Relaxed crystal structures

Sr3Ga2O6 (Pbcn), relaxed in r2SCAN:
{"group": "Pbcn", "cell": {"a": 5.652, "b": 21.489, "c": 6.593}, "sites": [["Sr", "4c", 0, 0.2433, 0.25], ["Sr", "8d", 0.2368, 0.0538, 0.5404], ["Ga", "8d", 0.2346, 0.3819, 0.5815], ["O", "4c", 0, 0.1111, 0.25], ["O", "4c", 0, 0.585, 0.25], ["O", "8d", 0.2104, 0.3043, 0.4923], ["O", "8d", 0.2265, 0.0514, 0.906]]}
